Relaxed structures: P4/mmm Ba2Nb5O9(001) on P21/m MoTe2(001)

9 cells of Ba2Nb5O9(001) on 7 of MoTe2(001), with [100] along [130]; the film is strained by +2.3% and −3.1% in the plane and +0.5% along its normal. The learned potential PET-MAD placed the film on the substrate, for up to three pairs of terminations. DFT then relaxed up to 6 Å on each side of the interface, with the rest of the substrate held and the rest of the film rigid, and the same atoms of each slab alone.

The strained slab of P4/mmm Ba2Nb5O9(001) alone (18 Ba, 45 Nb and 81 O atoms), relaxed in r2SCAN+rVV10:
144
Lattice="-10.4918 6.3308 0 -3.4973 -12.6615 0 0 0 24" pbc="T T F"
O -3.816 -11.959 6.91
O -7.314 -9.849 6.91
O -4.399 -9.146 6.927
O -10.811 -7.738 6.91
O -7.896 -7.035 6.927
O -4.982 -6.332 6.91
O -2.067 -5.628 6.927
O -11.393 -4.925 6.927
O -8.479 -4.221 6.91
O -5.564 -3.518 6.927
O -2.651 -2.814 6.91
O -11.977 -2.111 6.91
O -9.062 -1.408 6.927
O -6.148 -0.704 6.91
O -3.233 -0.001 6.927
O -9.645 1.406 6.91
O -6.73 2.109 6.927
O -10.227 4.22 6.927
Nb -5.564 -10.902 7.017
Nb -9.061 -8.792 7.017
Nb -3.232 -7.385 7.017
Nb -12.558 -6.681 7.017
Nb -6.729 -5.275 7.017
Nb -10.227 -3.164 7.017
Nb -4.398 -1.758 7.017
Nb -7.895 0.353 7.017
Nb -11.393 2.463 7.017
Nb -3.816 -11.958 8.974
Nb -7.313 -9.848 8.974
Nb -4.4 -9.145 8.971
Nb -10.811 -7.738 8.974
Nb -7.897 -7.035 8.971
Nb -4.982 -6.331 8.974
Nb -2.068 -5.628 8.971
Nb -11.394 -4.925 8.971
Nb -8.479 -4.221 8.974
Nb -5.565 -3.518 8.971
Nb -2.65 -2.814 8.974
Nb -11.976 -2.111 8.974
Nb -9.063 -1.408 8.971
Nb -6.148 -0.704 8.974
Nb -3.234 -0.001 8.971
Nb -9.645 1.407 8.974
Nb -6.731 2.109 8.971
Nb -10.228 4.22 8.971
O -6.148 -8.09 9.057
O -9.645 -5.979 9.057
O -3.816 -4.572 9.057
O -13.142 -3.869 9.057
O -7.314 -2.462 9.057
O -1.485 -1.055 9.057
O -10.811 -0.352 9.057
O -4.982 1.055 9.057
O -8.479 3.165 9.057
Nb -5.566 -10.904 11.008
Nb -9.063 -8.794 11.008
Nb -3.234 -7.387 11.008
Nb -12.56 -6.683 11.008
Nb -6.731 -5.276 11.008
Nb -10.229 -3.166 11.008
Nb -4.4 -1.759 11.008
Nb -7.897 0.351 11.008
Nb -11.394 2.461 11.008
O -3.817 -11.958 11.122
O -7.314 -9.848 11.122
O -4.4 -9.145 11.128
O -10.811 -7.738 11.122
O -7.897 -7.035 11.128
O -4.983 -6.331 11.122
O -2.068 -5.628 11.128
O -11.394 -4.925 11.128
O -8.48 -4.221 11.122
O -5.565 -3.518 11.128
O -2.651 -2.814 11.122
O -11.977 -2.111 11.122
O -9.063 -1.408 11.128
O -6.148 -0.704 11.122
O -3.234 -0.001 11.128
O -9.646 1.406 11.122
O -6.731 2.109 11.128
O -10.228 4.22 11.128
Ba -6.144 -8.088 13.015
Ba -9.641 -5.978 13.015
Ba -3.812 -4.571 13.015
Ba -13.138 -3.868 13.015
Ba -7.31 -2.461 13.015
Ba -1.481 -1.054 13.015
Ba -10.807 -0.351 13.015
Ba -4.978 1.056 13.015
Ba -8.475 3.166 13.015
O -5.571 -10.906 13.159
O -9.068 -8.796 13.159
O -3.239 -7.389 13.159
O -12.565 -6.686 13.159
O -6.736 -5.279 13.159
O -10.233 -3.169 13.159
O -4.405 -1.762 13.159
O -7.902 0.348 13.159
O -11.399 2.459 13.159
O -3.817 -11.959 15.149
Nb -5.564 -10.902 15.138
O -7.314 -9.848 15.149
Nb -9.062 -8.792 15.138
O -10.812 -7.738 15.149
Nb -3.233 -7.385 15.138
Nb -12.559 -6.681 15.138
O -4.983 -6.331 15.149
Nb -6.73 -5.275 15.138
O -8.48 -4.221 15.149
Nb -10.227 -3.164 15.138
O -2.651 -2.814 15.149
O -11.977 -2.111 15.149
Nb -4.399 -1.757 15.138
O -6.149 -0.704 15.149
Nb -7.896 0.353 15.138
O -9.646 1.406 15.149
Nb -11.393 2.463 15.138
O -4.4 -9.146 15.158
O -7.898 -7.036 15.158
O -2.069 -5.629 15.158
O -11.395 -4.926 15.158
O -5.566 -3.519 15.158
O -9.063 -1.409 15.158
O -3.235 -0.002 15.158
O -6.732 2.108 15.158
O -10.229 4.219 15.158
Ba -6.141 -8.085 17.003
Ba -9.639 -5.975 17.003
Ba -3.81 -4.568 17.003
Ba -13.136 -3.865 17.003
Ba -7.307 -2.458 17.003
Ba -1.478 -1.051 17.003
Ba -10.804 -0.347 17.003
Ba -4.976 1.059 17.003
Ba -8.473 3.17 17.003
O -5.574 -10.911 17.122
O -9.071 -8.801 17.122
O -3.242 -7.394 17.122
O -12.568 -6.69 17.122
O -6.739 -5.284 17.122
O -10.237 -3.173 17.122
O -4.408 -1.766 17.122
O -7.905 0.344 17.122
O -11.402 2.454 17.122
